Relaxed crystal structures

BiTeF (P63mc), relaxed in r2SCAN+D4:
{"group": "P6_3mc", "cell": {"a": 4.162, "c": 10.872}, "sites": [["Bi", "2b", "1/3", "2/3", 0.25], ["Te", "2b", "1/3", "2/3", 0.5853], ["F", "2a", 0, 0, 0.3265]]}

TeS2 (Pbca), relaxed in r2SCAN+D4:
{"group": "Pbca", "cell": {"a": 6.044, "b": 6.07, "c": 9.484}, "sites": [["Te", "4a", 0, 0, 0], ["S", "8c", 0.0781, 0.0766, 0.4165]]}

SbTeI (P-4m2), relaxed in r2SCAN+D4:
{"group": "P-4m2", "cell": {"a": 8.537, "c": 6.134}, "sites": [["Sb", "4j", 0.2421, 0, 0.7438], ["Te", "4j", 0.2568, 0, 0.2594], ["I", "4k", 0.2537, 0.5, 0.2504]]}

AsTeCl (P63mc), relaxed in r2SCAN+D4:
{"group": "P6_3mc", "cell": {"a": 3.894, "c": 12.345}, "sites": [["As", "2b", "1/3", "2/3", 0.25], ["Te", "2b", "1/3", "2/3", 0.6212], ["Cl", "2a", 0, 0, 0.3835]]}

PTeCl (P63mc), relaxed in r2SCAN+D4:
{"group": "P6_3mc", "cell": {"a": 3.768, "c": 12.192}, "sites": [["P", "2b", "1/3", "2/3", 0.25], ["Te", "2b", "1/3", "2/3", 0.6249], ["Cl", "2a", 0, 0, 0.3821]]}

AsTeCl (P-3m1), relaxed in r2SCAN+D4:
{"group": "P-3m1", "cell": {"a": 3.901, "c": 12.66}, "sites": [["As", "2c", 0, 0, 0.265], ["Te", "2d", "1/3", "2/3", 0.1381], ["Cl", "2d", "1/3", "2/3", 0.6143]]}

SbTeF (P63mc), relaxed in r2SCAN+D4:
{"group": "P6_3mc", "cell": {"a": 4.045, "c": 11.063}, "sites": [["Sb", "2b", "1/3", "2/3", 0.25], ["Te", "2b", "1/3", "2/3", 0.5917], ["F", "2a", 0, 0, 0.3283]]}

SbTeF (Amm2), relaxed in r2SCAN+D4:
{"group": "Amm2", "cell": {"a": 4.073, "b": 4.45, "c": 8.583}, "sites": [["Sb", "2a", 0, 0, 0], ["Te", "2b", 0.5, 0, 0.225], ["F", "2a", 0, 0, 0.5189]]}

AsTeCl (Amm2), relaxed in r2SCAN+D4:
{"group": "Amm2", "cell": {"a": 3.717, "b": 5.05, "c": 10.52}, "sites": [["As", "2a", 0, 0, 0], ["Te", "2b", 0.5, 0, 0.1722], ["Cl", "2a", 0, 0, 0.4515]]}

AsTeCl (P3m1), relaxed in r2SCAN+D4:
{"group": "P3m1", "cell": {"a": 3.897, "c": 6.148}, "sites": [["As", "1a", 0, 0, 0], ["Te", "1b", "1/3", "2/3", 0.2582], ["Cl", "1c", "2/3", "1/3", 0.7318]]}
